Relaxed crystal structures

GeMoO4 (R-3m), relaxed in r2SCAN:
{"group": "R-3m", "cell": {"a": 2.881, "c": 32.53}, "sites": [["Ge", "3a", 0, 0, 0], ["Mo", "3b", 0, 0, 0.5], ["O", "6c", 0, 0, 0.2025], ["O", "6c", 0, 0, 0.3041]]}

GeMoO4 (Amm2), relaxed in r2SCAN:
{"group": "Amm2", "cell": {"a": 5.655, "b": 5.805, "c": 8.402}, "sites": [["Mo", "4c", 0.2174, 0, 0], ["Ge", "2a", 0, 0, 0.3517], ["Ge", "2b", 0.5, 0, 0.6448], ["O", "4c", 0.2441, 0, 0.2282], ["O", "4c", 0.2531, 0, 0.7717], ["O", "4d", 0, 0.275, 0.9962], ["O", "4e", 0.5, 0.2499, 0.0185]]}

GeMoO4 (P2/c), relaxed in r2SCAN:
{"group": "P2/c", "cell": {"a": 5.447, "b": 5.469, "c": 5.015, "beta": 118.73}, "sites": [["Mo", "2e", 0, 0.1011, 0.25], ["Ge", "2f", 0.5, 0.6134, 0.25], ["O", "4g", 0.2412, 0.142, 0.715], ["O", "4g", 0.2904, 0.3752, 0.326]]}

GeMoO4 (P2/c), relaxed in r2SCAN:
{"group": "P2/c", "cell": {"a": 4.581, "b": 5.477, "c": 4.8, "beta": 92.11}, "sites": [["Mo", "2e", 0, 0.115, 0.25], ["Ge", "2f", 0.5, 0.6299, 0.25], ["O", "4g", 0.2568, 0.1365, 0.9027], ["O", "4g", 0.2744, 0.38, 0.4199]]}

GeMoO4 (P21/c), relaxed in r2SCAN:
{"group": "P2_1/n", "cell": {"a": 11.337, "b": 4.634, "c": 5.432, "beta": 121.47}, "sites": [["Mo", "4e", 0.1077, 0.0033, 0.0036], ["Ge", "4e", 0.3675, 0.018, 0.9746], ["O", "4e", 0.0597, 0.2356, 0.2356], ["O", "4e", 0.5451, 0.1895, 0.1929], ["O", "4e", 0.2, 0.7101, 0.3115], ["O", "4e", 0.6994, 0.6857, 0.2994]]}

GeMoO4 (P21), relaxed in r2SCAN:
{"group": "P2_1", "cell": {"a": 5.653, "b": 4.633, "c": 27.955, "beta": 90.53}, "sites": [["Mo", "2a", 0.6512, 0.492, 0.0415], ["Mo", "2a", 0.0934, 0.5094, 0.0477], ["Mo", "2a", 0.8396, 0.9931, 0.1368], ["Mo", "2a", 0.3946, 0.0077, 0.1308], ["Mo", "2a", 0.1413, 0.4925, 0.2212], ["Mo", "2a", 0.584, 0.5017, 0.2243], ["Ge", "2a", 0.3649, 0.9802, 0.3089], ["Ge", "2a", 0.8676, -0.0018, 0.3038], ["Ge", "2a", 0.1175, 0.4861, 0.384], ["Ge", "2a", 0.6219, 0.4851, 0.3838], ["Ge", "2a", 0.3734, -0.0139, 0.4612], ["Ge", "2a", 0.8731, -0.0146, 0.4613], ["O", "2a", 0.8802, 0.7329, 0.0052], ["O", "2a", 0.8644, 0.2682, 0.0838], ["O", "2a", 0.3658, 0.711, 0.0113], ["O", "2a", 0.3785, 0.2907, 0.0776], ["O", "2a", 0.6095, 0.2349, 0.1724], ["O", "2a", 0.6255, 0.7681, 0.0946], ["O", "2a", 0.1246, 0.2171, 0.1678], ["O", "2a", 0.1105, 0.7909, 0.1003], ["O", "2a", 0.368, 0.7332, 0.1833], ["O", "2a", 0.3614, 0.2668, 0.2612], ["O", "2a", 0.8588, 0.7105, 0.1899], ["O", "2a", 0.8661, 0.2879, 0.2559], ["O", "2a", 0.1152, 0.1662, 0.3385], ["O", "2a", 0.6199, 0.1682, 0.3382], ["O", "2a", 0.1184, 0.7992, 0.2741], ["O", "2a", 0.6114, 0.8037, 0.2751], ["O", "2a", 0.368, 0.6641, 0.3521], ["O", "2a", 0.8685, 0.6654, 0.3514], ["O", "2a", 0.3711, 0.3051, 0.4154], ["O", "2a", 0.8712, 0.3063, 0.4163], ["O", "2a", 0.1249, 0.1657, 0.4932], ["O", "2a", 0.6245, 0.1655, 0.4933], ["O", "2a", 0.1218, 0.8057, 0.4294], ["O", "2a", 0.6218, 0.8058, 0.4292]]}

GeMoO4 (P213), relaxed in r2SCAN:
{"group": "P2_13", "cell": {"a": 7.272}, "sites": [["Ge", "4a", 0.8173, 0.8173, 0.8173], ["Mo", "4a", 0.1631, 0.1631, 0.1631], ["O", "4a", 0.2991, 0.2991, 0.2991], ["O", "12b", 0.8581, 0.7702, 0.557]]}

GeMoO4 (P-1), relaxed in r2SCAN:
{"group": "P-1", "cell": {"a": 17.045, "b": 4.637, "c": 5.429, "alpha": 89.55, "beta": 121.52, "gamma": 89.96}, "sites": [["Mo", "2i", 0.094, 0.0039, 0.0007], ["Mo", "2i", 0.2385, 0.0099, 0.0049], ["Mo", "2i", 0.4273, 0.5047, 0.4966], ["Ge", "2i", 0.4119, 0.0191, 0.9764], ["Ge", "2i", 0.2554, 0.5231, 0.5272], ["Ge", "2i", 0.0792, 0.492, 0.4737], ["O", "2i", 0.0326, 0.2083, 0.1948], ["O", "2i", 0.206, 0.2416, 0.2374], ["O", "2i", 0.1256, 0.7823, 0.7593], ["O", "2i", 0.367, 0.2115, 0.1905], ["O", "2i", 0.2995, 0.82, 0.7996], ["O", "2i", 0.5303, 0.1877, 0.1931], ["O", "2i", 0.4602, 0.7344, 0.2648], ["O", "2i", 0.2995, 0.7134, 0.3115], ["O", "2i", 0.3671, 0.318, 0.7029], ["O", "2i", 0.1371, 0.7015, 0.3079], ["O", "2i", 0.197, 0.3222, 0.6953], ["O", "2i", 0.9652, 0.6895, 0.3065]]}

GeMoO4 (P-421m), relaxed in r2SCAN:
{"group": "P-42_1m", "cell": {"a": 4.65, "c": 11.393}, "sites": [["Mo", "2c", 0, 0.5, 0.0766], ["Mo", "2c", 0, 0.5, 0.3017], ["Ge", "2c", 0, 0.5, 0.5593], ["Ge", "2c", 0, 0.5, 0.8123], ["O", "4e", 0.2267, 0.7267, 0.1887], ["O", "4e", 0.1907, 0.6907, 0.6871], ["O", "4e", 0.1973, 0.6973, 0.4397], ["O", "4e", 0.1967, 0.6967, 0.9344]]}

GeMoO4 (Pc), relaxed in r2SCAN:
{"group": "Pc", "cell": {"a": 5.651, "b": 28.009, "c": 5.435, "beta": 121.81}, "sites": [["Mo", "2a", 0.2298, 0.043, 0.018], ["Mo", "2a", 0.7704, 0.046, 0.9816], ["Mo", "2a", 0.231, 0.1349, 0.518], ["Mo", "2a", 0.7701, 0.1323, 0.4827], ["Mo", "2a", 0.2281, 0.2218, 0.0123], ["Mo", "2a", 0.7787, 0.2234, 0.9942], ["Ge", "2a", 0.2639, 0.3077, 0.5287], ["Ge", "2a", 0.7496, 0.3045, 0.495], ["Ge", "2a", 0.2568, 0.3837, 0.0169], ["Ge", "2a", 0.7607, 0.384, 0.015], ["Ge", "2a", 0.259, 0.4615, 0.517], ["Ge", "2a", 0.7586, 0.4611, 0.5152], ["O", "2a", 0.1167, 0.0813, 0.2477], ["O", "2a", 0.8828, 0.0078, 0.7509], ["O", "2a", 0.3847, 0.0116, 0.787], ["O", "2a", 0.6148, 0.0774, 0.2124], ["O", "2a", 0.1173, 0.0968, 0.7478], ["O", "2a", 0.8849, 0.1707, 0.255], ["O", "2a", 0.3811, 0.1674, 0.2819], ["O", "2a", 0.614, 0.1008, 0.7121], ["O", "2a", 0.124, 0.2594, 0.2465], ["O", "2a", 0.8823, 0.1853, 0.7537], ["O", "2a", 0.3872, 0.1899, 0.7904], ["O", "2a", 0.6058, 0.2559, 0.2084], ["O", "2a", 0.0984, 0.2747, 0.7061], ["O", "2a", 0.6072, 0.2751, 0.7003], ["O", "2a", 0.9175, 0.3379, 0.3326], ["O", "2a", 0.4162, 0.3378, 0.3326], ["O", "2a", 0.1009, 0.4158, 0.1999], ["O", "2a", 0.5988, 0.4154, 0.1955], ["O", "2a", 0.9173, 0.3523, 0.834], ["O", "2a", 0.4196, 0.3517, 0.8378], ["O", "2a", 0.1, 0.4295, 0.6976], ["O", "2a", 0.5992, 0.4295, 0.6969], ["O", "2a", 0.9178, 0.4931, 0.3352], ["O", "2a", 0.4185, 0.493, 0.3352]]}

GeMoO4 (P21/c), relaxed in r2SCAN:
{"group": "P2_1/n", "cell": {"a": 5.446, "b": 4.507, "c": 9.837, "beta": 93.94}, "sites": [["Mo", "4e", 0.1344, -0.0065, 0.1075], ["Ge", "4e", 0.8642, -0.0176, 0.3668], ["O", "4e", 0.1384, 0.2744, 0.9459], ["O", "4e", 0.8742, 0.2167, 0.2079], ["O", "4e", 0.1215, 0.7733, 0.2953], ["O", "4e", 0.1183, 0.2266, 0.4637]]}

GeMoO4 (Cc), relaxed in r2SCAN:
{"group": "Cc", "cell": {"a": 5.634, "b": 18.651, "c": 5.449, "beta": 121.36}, "sites": [["Mo", "4a", 0.228, 0.066, 0.012], ["Mo", "4a", 0.7794, 0.0674, 0.998], ["Ge", "4a", 0.2657, 0.1939, 0.529], ["Ge", "4a", 0.7471, 0.1894, 0.4973], ["O", "4a", 0.1216, 0.1228, 0.2435], ["O", "4a", 0.8865, 0.0095, 0.7627], ["O", "4a", 0.3834, 0.0154, 0.7884], ["O", "4a", 0.6047, 0.1172, 0.2083], ["O", "4a", 0.0958, 0.1441, 0.7027], ["O", "4a", 0.6054, 0.1441, 0.7007], ["O", "4a", 0.9202, 0.2405, 0.3401], ["O", "4a", 0.4171, 0.2398, 0.3364]]}

GeMoO4 (Cc), relaxed in r2SCAN:
{"group": "Cc", "cell": {"a": 5.649, "b": 37.339, "c": 5.403, "beta": 121.08}, "sites": [["Ge", "4a", 0, 0.0291, 0], ["Ge", "4a", 0.0046, 0.471, 0.5], ["Ge", "4a", 0.0097, 0.0861, 0.5127], ["Ge", "4a", 0.4905, 0.0886, 0.4787], ["Mo", "4a", 0.0293, 0.3495, 0.4959], ["Mo", "4a", 0.0317, 0.2155, 0.5018], ["Mo", "4a", 0.4583, 0.2175, 0.4672], ["Mo", "4a", 0.4605, 0.3508, 0.4783], ["O", "4a", 0.1154, 0.1888, 0.2394], ["O", "4a", 0.1165, 0.3221, 0.238], ["O", "4a", 0.1482, 0.1746, 0.7744], ["O", "4a", 0.1462, 0.3088, 0.7663], ["O", "4a", 0.1605, 0.0634, 0.3173], ["O", "4a", 0.1618, 0.4366, 0.8174], ["O", "4a", 0.1619, 0.4472, 0.319], ["O", "4a", 0.1638, 0.0532, 0.8225], ["O", "4a", 0.3382, 0.3894, 0.184], ["O", "4a", 0.3415, 0.0053, 0.1793], ["O", "4a", 0.343, 0.2586, 0.1952], ["O", "4a", 0.3442, 0.495, 0.6835], ["O", "4a", 0.3477, 0.1249, 0.1924], ["O", "4a", 0.3524, 0.1109, 0.6894], ["O", "4a", 0.3675, 0.3778, 0.7302], ["O", "4a", 0.3748, 0.2443, 0.73]]}
